Relaxed structures from a DFT study of interstitial O in a stack of amorphous HfO2 between TiN(001) electrodes with 5.2 more O per nm²

They can include metastable forms and reference structures, such as a clean host or a free molecule. Learned potentials proposed many of the starting structures, and made any amorphous part.

A periodic cell (Hf53N65O119Ti65), relaxed in r2SCAN:
302
Lattice="10.79 0 0 0 10.79 0 0.7237 -0.3621 28.615" pbc="T T T"
Ti 10.09 3.135 0.032
Ti 2.504 8.161 0.044
N 2.106 10.216 0.008
Ti 4.33 10.668 0.009
N 3.892 1.912 0.113
N 9.673 5.217 0.065
N 2.997 6.071 0.094
N 7.195 6.875 0.094
N 0.508 7.705 0.147
N 4.754 8.572 0.144
N 8.855 9.371 0.064
N 6.339 0.251 0.185
N 10.472 1.097 0.204
N 7.983 2.728 0.205
N 1.355 3.544 0.184
N 5.534 4.395 0.156
N 2.595 8.144 2.149
Ti 6.381 0.29 2.209
N 8.419 0.678 2.172
Ti 10.47 1.063 2.222
N 1.783 1.494 2.169
Ti 3.888 1.905 2.212
N 5.928 2.313 2.199
Ti 7.973 2.716 2.2
N 10.078 3.157 2.183
Ti 1.378 3.554 2.239
N 3.44 3.978 2.161
Ti 5.524 4.364 2.213
N 7.6 4.793 2.16
Ti 9.655 5.226 2.231
N 0.945 5.637 2.179
Ti 3.001 6.057 2.207
N 5.085 6.469 2.154
Ti 7.204 6.874 2.179
N 9.249 7.302 2.201
Ti 0.505 7.749 2.198
Ti 4.683 8.549 2.183
N 6.774 8.968 2.189
Ti 8.894 9.41 2.15
N 0.132 9.808 2.199
Ti 2.136 10.218 2.187
N 4.258 10.628 2.158
N 7.056 6.695 4.134
N 8.959 9.568 4.116
N 6.344 0.232 4.349
Ti 8.422 0.684 4.338
N 10.502 1.092 4.337
Ti 1.783 1.494 4.309
N 3.857 1.904 4.328
Ti 5.929 2.3 4.35
N 8 2.729 4.337
Ti 10.078 3.149 4.312
N 1.359 3.565 4.342
Ti 3.432 3.964 4.298
N 5.501 4.368 4.315
Ti 7.593 4.774 4.313
N 9.663 5.243 4.327
Ti 0.946 5.64 4.319
N 3.017 6.048 4.307
Ti 5.075 6.462 4.316
Ti 9.254 7.301 4.33
N 0.512 7.719 4.335
Ti 2.612 8.142 4.298
N 4.697 8.557 4.318
Ti 6.726 8.997 4.263
Ti 0.123 9.812 4.35
N 2.191 10.218 4.31
Ti 4.256 10.626 4.287
O 7.973 8.182 5.421
Ti 10.507 1.112 6.449
Ti 1.38 3.544 6.441
Ti 5.506 4.333 6.418
Ti 3.004 6.015 6.415
N 5.11 6.465 6.45
Ti 2.209 10.251 6.448
N 4.242 10.64 6.449
Ti 6.285 0.264 6.516
N 8.407 0.651 6.508
N 1.777 1.499 6.487
Ti 3.831 1.908 6.47
N 5.918 2.31 6.505
Ti 8.009 2.711 6.47
N 10.086 3.143 6.471
N 3.437 3.969 6.464
N 7.59 4.807 6.477
Ti 9.695 5.186 6.466
N 0.963 5.624 6.481
Ti 7.165 6.839 6.473
Ti 0.543 7.723 6.476
N 2.601 8.137 6.478
Ti 4.656 8.599 6.467
N 10.889 9.8 6.511
Ti 8.815 9.45 6.558
N 9.428 7.18 6.691
N 6.548 9.093 6.783
N 10.531 1.1 8.54
N 3.821 1.918 8.517
N 7.991 2.734 8.526
N 5.54 4.35 8.522
N 9.649 5.191 8.526
N 3.006 6.012 8.459
Ti 5.094 6.403 8.549
N 7.167 6.849 8.466
N 2.203 10.24 8.512
N 6.308 0.273 8.646
N 1.385 3.562 8.569
N 0.569 7.753 8.596
N 4.609 8.545 8.583
N 8.809 9.402 8.571
Ti 7.626 4.796 8.716
Ti 9.226 7.31 8.674
Ti 2.646 8.13 8.663
Ti 10.954 9.843 8.695
Ti 5.928 2.302 8.846
Ti 0.974 5.612 8.755
Ti 6.628 8.977 8.795
Ti 8.431 0.686 8.866
Ti 1.751 1.529 8.866
Ti 10.072 3.16 8.925
Ti 3.428 3.964 8.883
Ti 4.209 -0.084 9.054
O 5.03 6.114 10.37
O 0.692 5.78 10.521
O 2.664 7.97 10.53
O 0.272 9.806 10.548
O 8.651 0.837 10.589
O 5.695 2.429 10.629
O 9.969 3.399 10.632
O 7.637 4.902 10.598
O 9.345 7.361 10.603
O 1.832 1.484 10.731
O 3.68 3.836 10.662
O 6.359 8.497 10.661
O 4.127 0.223 10.751
Hf 0.656 7.844 11.307
Hf 5.777 4.418 11.353
Hf 9.634 5.242 11.617
Hf 4.428 7.622 11.596
Hf 7.948 8.432 11.942
Hf 3.732 2.031 11.981
Hf 0.973 0.201 12.119
O 7.372 10.398 12.411
Hf 8.43 1.358 12.514
O 7.276 2.936 12.578
O 5.522 6.111 12.726
O 10.913 6.557 12.731
O 9.756 8.92 12.706
O 1.608 9.129 12.665
O 8.314 6.489 12.841
O 3.017 6.82 12.879
O 10.431 1.388 13.014
O 2.381 3.464 13.038
O 4.83 3.655 13.044
O 4.541 9.021 12.998
O 2.533 0.857 13.188
O 9.987 4.169 13.204
O 4.967 1.158 13.595
O 7.005 8.3 13.76
Hf 3.363 5.151 13.929
Hf 6.102 10.134 14.033
Hf 0.674 3.291 14.137
Hf 9.76 7.466 14.155
Hf 2.838 8.613 14.257
Hf 6.272 2.8 14.436
Hf 6.648 6.321 14.439
O 7.513 1.095 14.477
O 7.387 4.479 14.727
O 1.607 4.948 14.99
O 0.81 7.813 14.984
Hf 3.321 0.946 15.209
O 4.911 5.242 15.241
O 4.39 9.861 15.267
O 1.885 10.126 15.267
O 3.205 7.029 15.516
O 9.262 8.898 15.522
O 1.711 2.113 15.595
O 8.552 6.486 15.568
O 10.161 3.322 15.831
O 10.098 0.667 15.871
O 4.761 2.405 15.883
O 6.841 9.943 16.015
O 6.185 7.338 16.203
Hf 11.01 9.572 16.3
O 7.378 2.714 16.447
Hf 8.705 4.529 16.375
Hf 8.205 0.73 16.54
Hf 1.374 6.49 16.548
Hf 4.568 6.395 17.091
Hf 7.897 8.222 17.056
O 3.55 0.435 17.213
Hf 11.157 2.013 17.155
O 10.486 5.529 17.177
Hf 5.088 9.823 17.314
O 0.634 8.047 17.548
Hf 5.675 2.749 17.697
O 4.032 8.245 17.738
O 8.989 9.899 17.766
O 0.786 0.078 17.859
O 6.453 0.786 17.917
O 5.774 4.756 17.852
O 2.735 5.802 17.887
O 9.352 1.679 18.142
O 8.413 4.322 18.343
O 8.183 6.69 18.307
O 6.517 8.871 18.506
O 1.749 2.238 18.619
Hf 2.645 0.422 19.045
Hf 9.959 5.904 19.099
O 4.523 2.04 19.237
O 10.684 3.937 19.422
O 4.93 6.465 19.381
Hf 10.085 10.493 19.421
O 4.554 10.245 19.452
O 6.816 2.842 19.649
Hf 6.875 5.477 19.593
Hf 8.883 2.858 19.856
O 9.684 8.37 19.872
Hf 6.285 0.66 19.992
Hf 2.923 6.107 20.007
O 0.924 6.536 20.002
O 1.318 9.905 19.982
O 2.954 4.109 20.151
Hf 5.252 8.358 20.24
O 8.316 0.664 20.339
O 10.593 1.516 20.478
Hf 1.275 2.97 20.596
O 8.681 5.072 20.628
O 7.144 7.288 20.594
O 3.061 8.014 20.779
O 2.657 1.353 20.863
Hf 4.467 3.035 21.024
Hf 0.782 8.319 21.072
O 5.667 4.652 21.326
O 6.423 9.754 21.269
Hf 8.489 8.474 21.606
O 10.16 9.901 21.569
O 5.526 1.431 21.754
O 8.906 2.884 21.964
O 0.592 4.305 22.03
O 2.99 5.908 22.137
O 9.877 7.142 22.136
O 5.219 7.417 22.148
Hf 9.575 0.966 22.351
O 3.864 9.993 22.4
O 3.049 2.989 22.574
Hf 9.438 4.994 22.649
Hf 2.72 0.817 22.863
O 0.699 1.4 22.997
O 1.404 8.365 23.015
O 8.152 10.306 22.95
Hf 3.472 7.855 23.055
Hf 5.791 -0.174 23.153
Hf 5.867 5.614 23.15
O 7.73 5.978 23.195
Hf 2.01 4.727 23.457
O 4.225 1.138 24.22
O 6.405 3.759 24.228
O 10.897 5.735 24.174
O 6.824 1.107 24.395
O 9.293 3.884 24.401
O 3.938 4.519 24.4
O 6.578 9.181 24.428
O 9.435 1.187 24.517
O 1.856 -0.052 24.561
O 2.41 6.617 24.606
O 4.958 6.803 24.559
O 9.655 8.838 24.599
Hf 11.221 7.715 24.742
O 4.038 9.089 24.665
O 1.215 3.348 24.839
Hf 4.856 2.826 25.091
Hf 8.298 10.172 25.098
Hf 11.393 1.446 25.207
Hf 7.912 2.623 25.217
Hf 10.5 4.603 25.932
Hf 5.581 8.267 25.93
Hf 3.667 5.781 26.057
Hf 2.96 9.934 26.086
O 1.23 8.833 26.349
O 6.226 2.52 26.546
O 10.172 6.662 26.54
O 10.258 -0.168 26.71
O 8.077 0.988 26.727
O 2.277 1.054 26.727
O 8.482 4.2 26.711
O 1.692 5.245 26.741
O 7.504 8.809 26.705
O 10.643 2.673 26.791
O 4.025 3.778 26.753
O 5.684 6.246 26.776
O 3.589 7.807 26.796
O 4.951 10.147 26.772
Ti 11.36 9.567 28.02
Ti 9.14 0.405 28.197
Ti 6.715 1.903 28.212
Ti 10.015 6.876 28.336
Ti 8.283 4.423 28.494
Ti 7.521 8.625 28.523
Ti 2.455 1.153 28.564
Ti 4.182 3.579 28.592
Ti 1.674 5.248 28.576
Ti 5.876 6.107 28.569

A periodic cell (Hf53N65O119Ti65), relaxed in r2SCAN:
302
Lattice="10.79 0 0 0 10.79 0 0.7237 -0.3621 28.615" pbc="T T T"
Ti 10.08 3.129 0.024
Ti 2.481 8.17 0.034
Ti 4.343 10.672 0.006
N 3.893 1.913 0.093
N 9.675 5.21 0.059
N 2.999 6.072 0.082
N 7.201 6.88 0.104
N 0.51 7.717 0.141
N 4.76 8.575 0.14
N 8.851 9.368 0.099
N 6.34 0.255 0.179
N 10.457 1.088 0.198
N 7.981 2.726 0.202
N 1.353 3.547 0.16
N 5.539 4.403 0.152
N 1.775 1.489 2.146
N 3.443 3.983 2.145
N 2.595 8.146 2.135
N 4.26 10.627 2.144
Ti 6.386 0.276 2.21
N 8.415 0.656 2.186
Ti 10.436 1.042 2.211
Ti 3.905 1.906 2.176
N 5.933 2.318 2.181
Ti 7.966 2.719 2.203
N 10.07 3.151 2.174
Ti 1.382 3.558 2.216
Ti 5.524 4.373 2.197
N 7.596 4.812 2.171
Ti 9.665 5.236 2.225
N 0.942 5.642 2.162
Ti 3.005 6.069 2.193
N 5.107 6.481 2.163
Ti 7.206 6.888 2.214
N 9.243 7.299 2.17
Ti 0.486 7.74 2.198
Ti 4.708 8.564 2.173
N 6.777 8.966 2.169
Ti 8.865 9.385 2.197
N 0.102 9.796 2.219
Ti 2.119 10.21 2.17
Ti 1.778 1.489 4.225
N 6.341 0.249 4.332
Ti 8.417 0.658 4.337
N 10.489 1.079 4.323
N 3.849 1.906 4.334
Ti 5.921 2.325 4.315
N 7.997 2.731 4.323
Ti 10.084 3.135 4.294
N 1.362 3.565 4.331
Ti 3.441 3.963 4.275
N 5.513 4.389 4.312
Ti 7.59 4.81 4.311
N 9.66 5.231 4.301
Ti 0.938 5.632 4.291
N 3.02 6.058 4.28
Ti 5.106 6.458 4.309
N 7.176 6.887 4.29
Ti 9.235 7.319 4.335
N 0.527 7.727 4.305
Ti 2.619 8.164 4.282
N 4.685 8.553 4.289
Ti 6.749 8.958 4.314
N 8.829 9.383 4.31
N 2.187 10.22 4.298
Ti 4.246 10.638 4.26
Ti 0.115 9.822 4.361
O 1.749 1.49 6.308
N 4.267 10.603 6.348
Ti 10.415 1.106 6.418
N 5.949 2.313 6.42
Ti 7.993 2.725 6.437
N 10.082 3.155 6.43
Ti 1.364 3.65 6.448
N 3.432 4.005 6.381
Ti 5.492 4.326 6.426
Ti 9.666 5.204 6.388
N 0.936 5.649 6.444
Ti 3.001 6.048 6.373
N 5.1 6.464 6.427
Ti 7.186 6.887 6.372
Ti 0.533 7.716 6.4
N 2.609 8.155 6.447
Ti 4.684 8.604 6.388
Ti 8.812 9.399 6.417
Ti 2.243 10.182 6.445
Ti 6.346 0.249 6.454
N 8.422 0.666 6.483
Ti 3.894 1.9 6.54
N 7.577 4.806 6.454
N 9.247 7.316 6.467
N 6.753 8.962 6.473
N 10.923 9.817 6.483
N 4.353 1.519 8.426
N 3.237 2.259 8.426
N 2.973 6.068 8.43
N 7.18 6.872 8.445
N 10.511 1.118 8.492
N 8.03 2.744 8.493
N 1.275 3.649 8.541
N 5.518 4.305 8.517
N 9.623 5.266 8.464
Ti 5.128 6.462 8.506
N 0.55 7.771 8.544
N 4.675 8.516 8.507
N 8.825 9.375 8.542
N 2.238 10.315 8.486
N 6.426 0.168 8.603
Ti 9.197 7.348 8.635
Ti 2.65 8.09 8.61
Ti 10.96 9.814 8.623
Ti 7.598 4.853 8.679
Ti 0.888 5.662 8.702
Ti 8.487 0.617 8.841
Ti 6.724 8.911 8.756
Ti 6.112 2.271 8.931
Ti 10.011 3.218 8.867
Ti 3.389 4.154 8.984
Ti 1.565 1.524 9.107
Ti 4.309 10.511 9.16
O 4.996 6.105 10.336
O 0.673 5.811 10.49
O 2.688 7.985 10.496
O 0.33 9.838 10.519
O 8.666 0.825 10.578
O 9.94 3.444 10.585
O 7.625 4.926 10.573
O 9.332 7.4 10.554
O 6.408 8.53 10.589
O 5.736 2.42 10.67
O 3.683 3.821 10.731
O 4.093 0.244 10.808
O 1.751 1.509 10.91
Hf 0.664 7.86 11.248
Hf 5.779 4.421 11.36
Hf 9.633 5.268 11.598
Hf 4.402 7.563 11.627
Hf 7.953 8.474 11.926
Hf 3.714 2.009 12.052
Hf 0.907 0.129 12.218
O 7.318 10.416 12.393
Hf 8.402 1.36 12.499
O 7.285 2.961 12.6
O 5.584 6.121 12.693
O 10.904 6.61 12.695
O 9.762 9.003 12.676
O 1.618 9.068 12.675
O 8.332 6.526 12.819
O 3.026 6.757 12.873
O 4.548 8.98 13.008
O 10.384 1.39 13.064
O 2.384 3.415 13.109
O 4.835 3.666 13.068
O 2.507 0.799 13.241
O 10.013 4.198 13.178
O 4.949 1.164 13.621
O 7.035 8.321 13.759
Hf 3.339 5.117 13.976
Hf 6.092 10.133 14.045
Hf 9.761 7.505 14.137
Hf 0.633 3.265 14.152
Hf 2.833 8.604 14.279
Hf 6.669 6.333 14.43
O 7.497 1.091 14.478
Hf 6.273 2.815 14.454
O 7.399 4.494 14.736
O 1.577 4.931 15.012
O 0.8 7.802 14.996
Hf 3.303 0.947 15.237
O 4.926 5.246 15.234
O 4.379 9.86 15.268
O 1.872 10.102 15.291
O 3.192 6.997 15.505
O 9.257 8.925 15.511
O 1.692 2.106 15.626
O 8.579 6.502 15.551
O 10.137 3.318 15.836
O 10.096 0.671 15.89
O 4.749 2.414 15.898
O 6.832 9.944 16.022
O 6.193 7.333 16.193
Hf 10.995 9.569 16.327
O 7.369 2.719 16.448
Hf 8.701 4.546 16.392
Hf 8.2 0.734 16.542
Hf 1.359 6.477 16.558
Hf 4.57 6.393 17.087
Hf 7.897 8.224 17.058
O 3.542 0.426 17.226
Hf 11.143 2.021 17.184
O 10.485 5.508 17.196
Hf 5.084 9.82 17.322
O 0.601 8.029 17.559
Hf 5.671 2.748 17.708
O 4.018 8.241 17.703
O 8.987 9.894 17.771
O 0.774 0.08 17.878
O 6.454 0.787 17.925
O 5.77 4.756 17.856
O 2.736 5.799 17.885
O 9.333 1.679 18.15
O 8.185 6.682 18.295
O 8.403 4.317 18.357
O 6.51 8.857 18.502
O 1.749 2.234 18.633
Hf 2.639 0.418 19.059
Hf 9.956 5.904 19.115
O 4.519 2.033 19.243
O 10.68 3.929 19.431
O 4.929 6.474 19.377
Hf 10.075 10.485 19.438
O 4.553 10.236 19.454
Hf 6.87 5.474 19.601
O 6.805 2.847 19.665
Hf 8.878 2.856 19.868
O 9.677 8.361 19.885
Hf 6.28 0.66 20.002
Hf 2.927 6.104 20.01
O 0.928 6.533 20.002
O 1.312 9.9 19.992
O 2.953 4.106 20.155
O 8.311 0.667 20.349
Hf 5.256 8.357 20.257
O 10.59 1.51 20.482
Hf 1.274 2.964 20.613
O 8.679 5.073 20.636
O 7.147 7.286 20.596
O 3.066 8.013 20.78
O 2.656 1.348 20.87
Hf 4.471 3.039 21.027
Hf 0.782 8.311 21.081
O 5.668 4.661 21.33
O 6.429 9.755 21.274
Hf 8.492 8.459 21.631
O 10.153 9.893 21.58
O 5.52 1.431 21.76
O 8.91 2.884 21.973
O 0.596 4.31 22.036
O 2.994 5.91 22.136
O 9.895 7.132 22.136
O 5.226 7.42 22.155
Hf 9.577 0.965 22.36
O 3.871 9.992 22.399
O 3.055 2.991 22.575
Hf 9.445 4.995 22.657
Hf 2.729 0.814 22.866
O 0.706 1.411 22.991
O 1.409 8.365 23.019
O 8.15 10.309 22.959
Hf 3.477 7.859 23.062
Hf 5.799 -0.172 23.167
Hf 5.878 5.619 23.161
O 7.741 6.003 23.192
Hf 2.019 4.732 23.461
O 4.228 1.137 24.227
O 6.422 3.772 24.228
O 10.902 5.736 24.182
O 6.824 1.125 24.394
O 9.303 3.886 24.405
O 3.955 4.526 24.391
O 6.584 9.187 24.44
O 9.446 1.183 24.523
O 1.855 -0.054 24.552
O 2.419 6.617 24.605
O 4.967 6.808 24.564
O 9.652 8.824 24.583
Hf 11.225 7.714 24.748
O 4.044 9.093 24.665
O 1.228 3.352 24.842
Hf 4.872 2.829 25.084
Hf 8.313 10.167 25.109
Hf 11.408 1.459 25.203
Hf 7.924 2.626 25.224
Hf 10.502 4.612 25.941
Hf 5.588 8.273 25.942
Hf 3.679 5.782 26.058
Hf 2.958 9.942 26.086
O 1.23 8.835 26.345
O 6.237 2.535 26.544
O 10.172 6.67 26.55
O 10.224 -0.209 26.716
O 2.255 1.048 26.722
O 8.075 0.992 26.729
O 4.031 3.779 26.739
O 8.483 4.215 26.713
O 1.693 5.252 26.735
O 7.514 8.81 26.711
O 10.631 2.669 26.781
O 5.694 6.25 26.778
O 3.592 7.807 26.794
O 4.951 10.15 26.768
Ti 11.357 9.55 28.024
Ti 9.131 0.388 28.201
Ti 6.729 1.908 28.208
Ti 10.003 6.882 28.351
Ti 8.289 4.436 28.498
Ti 7.535 8.61 28.533
Ti 2.447 1.148 28.576
Ti 4.181 3.576 28.583
Ti 1.676 5.238 28.57
Ti 5.883 6.113 28.571
N 2.815 9.847 28.608

A periodic cell (Hf53N65O119Ti65), relaxed in r2SCAN:
302
Lattice="10.79 0 0 0 10.79 0 0.7237 -0.3621 28.615" pbc="T T T"
Ti 10.076 3.118 0.027
Ti 2.483 8.157 0.033
Ti 4.341 10.665 0.006
N 3.889 1.9 0.095
N 9.674 5.2 0.056
N 2.999 6.06 0.08
N 7.202 6.869 0.103
N 0.51 7.704 0.142
N 4.757 8.563 0.144
N 8.849 9.355 0.101
N 6.339 0.245 0.181
N 10.454 1.076 0.199
N 7.983 2.716 0.202
N 1.354 3.534 0.158
N 5.538 4.395 0.154
N 1.772 1.477 2.148
N 3.441 3.97 2.147
N 2.596 8.132 2.136
N 4.259 10.613 2.146
Ti 6.391 0.259 2.215
N 8.415 0.643 2.187
Ti 10.437 1.032 2.21
Ti 3.899 1.901 2.189
N 5.933 2.307 2.181
Ti 7.962 2.705 2.205
N 10.071 3.137 2.175
Ti 1.377 3.543 2.203
Ti 5.524 4.365 2.196
N 7.598 4.801 2.171
Ti 9.673 5.22 2.221
N 0.942 5.625 2.163
Ti 3.004 6.045 2.194
N 5.106 6.468 2.161
Ti 7.207 6.878 2.214
N 9.245 7.287 2.17
Ti 0.485 7.728 2.196
Ti 4.705 8.548 2.177
N 6.778 8.953 2.168
Ti 8.868 9.375 2.197
N 0.101 9.784 2.219
Ti 2.117 10.196 2.18
Ti 1.777 1.475 4.23
N 6.342 0.237 4.321
Ti 8.423 0.655 4.34
N 10.493 1.066 4.337
N 3.85 1.889 4.314
Ti 5.917 2.31 4.316
N 8.001 2.72 4.321
Ti 10.092 3.128 4.294
Ti 3.431 3.945 4.276
N 5.514 4.377 4.3
Ti 7.6 4.796 4.307
N 9.663 5.216 4.316
Ti 0.94 5.617 4.284
N 3.021 6.04 4.291
Ti 5.105 6.448 4.309
N 7.175 6.875 4.287
Ti 9.238 7.298 4.334
N 0.527 7.708 4.308
Ti 2.616 8.136 4.286
N 4.683 8.54 4.286
Ti 6.751 8.947 4.313
N 8.829 9.372 4.309
N 2.19 10.201 4.286
Ti 4.253 10.627 4.266
N 1.361 3.548 4.36
Ti 0.114 9.805 4.359
O 1.783 1.446 6.309
Ti 6.343 0.231 6.42
Ti 7.993 2.718 6.434
N 10.06 3.129 6.399
N 3.462 3.96 6.392
Ti 5.505 4.342 6.392
N 7.581 4.803 6.442
Ti 9.668 5.187 6.424
N 0.936 5.652 6.422
Ti 2.993 6.019 6.397
N 5.093 6.454 6.425
Ti 7.183 6.887 6.364
Ti 0.522 7.71 6.396
N 2.608 8.126 6.446
Ti 4.686 8.576 6.379
Ti 8.803 9.391 6.414
Ti 2.24 10.151 6.392
N 4.273 10.612 6.403
N 8.423 0.658 6.496
Ti 10.419 1.104 6.453
Ti 3.935 1.885 6.48
N 5.932 2.296 6.453
N 9.241 7.308 6.47
N 6.748 8.952 6.468
N 10.912 9.806 6.482
Ti 1.366 3.592 6.573
N 2.98 5.974 8.445
N 7.16 6.886 8.446
N 10.583 1.121 8.523
N 3.971 1.822 8.467
N 7.963 2.729 8.489
N 1.927 3.062 8.452
N 0.845 3.854 8.505
N 5.562 4.338 8.483
N 9.558 5.279 8.485
Ti 5.104 6.445 8.512
N 0.528 7.787 8.54
N 4.668 8.533 8.503
N 8.794 9.384 8.541
N 2.25 10.198 8.463
N 6.353 0.204 8.585
Ti 9.163 7.342 8.644
Ti 2.677 8.152 8.616
Ti 10.895 9.782 8.617
Ti 7.572 4.872 8.686
Ti 0.917 5.798 8.742
Ti 8.419 0.602 8.81
Ti 5.99 2.261 8.836
Ti 6.678 8.908 8.767
Ti 3.612 3.988 8.923
Ti 4.315 -0.114 9.012
Ti 9.867 3.128 9.015
Ti 1.766 1.239 9.107
O 5.018 6.093 10.341
O 8.657 0.835 10.543
O 0.654 5.833 10.524
O 2.677 7.97 10.493
O 0.337 9.849 10.513
O 5.801 2.418 10.605
O 7.618 4.951 10.575
O 9.324 7.425 10.564
O 6.408 8.531 10.597
O 4.114 0.258 10.702
O 9.851 3.41 10.729
O 3.734 3.771 10.708
O 1.77 1.466 10.914
Hf 0.662 7.876 11.268
Hf 5.802 4.386 11.381
Hf 9.614 5.297 11.63
Hf 4.407 7.567 11.61
Hf 7.962 8.509 11.924
Hf 3.694 2.002 12.05
Hf 0.88 0.131 12.23
O 7.335 10.452 12.382
Hf 8.394 1.421 12.45
O 7.257 3.019 12.587
O 5.566 6.117 12.709
O 10.899 6.634 12.716
O 9.778 9.03 12.677
O 1.625 9.084 12.677
O 8.323 6.552 12.824
O 3.024 6.775 12.871
O 4.554 8.992 12.99
O 10.362 1.421 13.052
O 2.368 3.429 13.081
O 4.815 3.658 13.075
O 2.495 0.807 13.243
O 9.999 4.257 13.24
O 4.943 1.168 13.603
O 7.038 8.346 13.751
Hf 3.347 5.128 13.964
Hf 6.098 10.158 14.033
Hf 9.757 7.526 14.148
Hf 0.631 3.287 14.155
Hf 2.847 8.612 14.272
Hf 6.665 6.351 14.427
O 7.501 1.13 14.454
Hf 6.266 2.834 14.462
O 7.394 4.511 14.741
O 1.593 4.94 15.012
O 0.798 7.816 15
Hf 3.3 0.953 15.238
O 4.924 5.248 15.238
O 4.387 9.868 15.258
O 1.88 10.108 15.292
O 3.199 7.01 15.501
O 9.258 8.947 15.514
O 1.698 2.12 15.625
O 8.575 6.521 15.554
O 10.143 3.326 15.848
O 10.107 0.682 15.887
O 4.756 2.411 15.897
O 6.838 9.967 16.008
O 6.189 7.353 16.187
Hf 11.003 9.579 16.329
O 7.374 2.73 16.448
Hf 8.706 4.56 16.389
Hf 8.209 0.748 16.53
Hf 1.366 6.49 16.555
Hf 4.573 6.401 17.087
Hf 7.899 8.235 17.059
O 3.545 0.428 17.223
Hf 11.15 2.031 17.188
O 10.488 5.525 17.19
Hf 5.09 9.826 17.314
O 0.613 8.041 17.562
Hf 5.679 2.755 17.71
O 4.021 8.25 17.701
O 8.99 9.905 17.77
O 0.779 0.087 17.88
O 6.461 0.794 17.921
O 5.777 4.764 17.854
O 2.741 5.807 17.882
O 9.338 1.684 18.148
O 8.189 6.689 18.291
O 8.413 4.326 18.353
O 6.515 8.866 18.497
O 1.759 2.236 18.635
Hf 2.643 0.416 19.058
Hf 9.961 5.908 19.112
O 4.527 2.037 19.242
O 10.69 3.931 19.425
O 4.933 6.48 19.374
Hf 10.078 10.489 19.437
O 4.559 10.24 19.451
Hf 6.875 5.479 19.599
O 6.814 2.854 19.656
Hf 8.886 2.862 19.865
O 9.68 8.363 19.884
Hf 6.287 0.664 19.996
Hf 2.931 6.107 20.008
O 0.933 6.536 20
O 1.314 9.902 19.993
O 2.959 4.108 20.147
O 8.317 0.674 20.349
Hf 5.257 8.361 20.258
O 10.596 1.513 20.48
Hf 1.283 2.964 20.614
O 8.685 5.076 20.633
O 7.151 7.29 20.592
O 3.071 8.016 20.778
O 2.663 1.344 20.868
Hf 4.473 3.042 21.026
Hf 0.785 8.312 21.08
O 5.672 4.662 21.327
O 6.436 9.758 21.268
Hf 8.495 8.458 21.631
O 10.154 9.896 21.58
O 5.53 1.436 21.755
O 8.914 2.888 21.97
O 0.598 4.312 22.032
O 2.997 5.909 22.133
O 9.901 7.133 22.134
O 5.23 7.42 22.153
Hf 9.579 0.967 22.36
O 3.882 9.99 22.399
O 3.045 2.993 22.562
Hf 9.448 4.992 22.657
Hf 2.733 0.809 22.865
O 0.709 1.408 22.989
O 1.413 8.364 23.019
O 8.148 10.312 22.96
Hf 3.482 7.856 23.062
Hf 5.811 -0.166 23.16
Hf 5.882 5.615 23.161
O 7.745 6.003 23.189
Hf 2.022 4.73 23.459
O 4.233 1.143 24.216
O 6.431 3.775 24.232
O 10.903 5.732 24.181
O 6.825 1.13 24.394
O 9.307 3.882 24.405
O 3.958 4.517 24.388
O 6.58 9.191 24.441
O 9.449 1.178 24.523
O 1.861 -0.056 24.551
O 2.421 6.61 24.603
O 4.968 6.804 24.561
O 9.649 8.818 24.578
Hf 11.225 7.709 24.745
O 4.037 9.085 24.67
O 1.233 3.349 24.838
Hf 4.883 2.826 25.086
Hf 8.315 10.163 25.112
Hf 11.412 1.459 25.202
Hf 7.932 2.623 25.23
Hf 10.508 4.607 25.945
Hf 5.586 8.266 25.939
Hf 3.677 5.772 26.057
Hf 2.955 9.932 26.09
O 1.229 8.826 26.343
O 6.242 2.53 26.549
O 10.172 6.665 26.55
O 10.218 -0.225 26.718
O 2.252 1.038 26.725
O 8.075 0.982 26.729
O 4.032 3.769 26.737
O 8.485 4.21 26.713
O 1.694 5.244 26.734
O 7.513 8.8 26.711
O 10.631 2.662 26.778
O 5.694 6.243 26.776
O 3.592 7.797 26.796
O 4.949 10.141 26.771
Ti 11.351 9.542 28.022
Ti 9.127 0.376 28.204
Ti 6.73 1.896 28.212
Ti 10.002 6.871 28.352
Ti 8.29 4.427 28.499
Ti 7.533 8.599 28.533
Ti 2.45 1.135 28.578
Ti 4.179 3.562 28.582
Ti 1.676 5.23 28.575
Ti 5.881 6.101 28.57
N 2.814 9.836 28.61
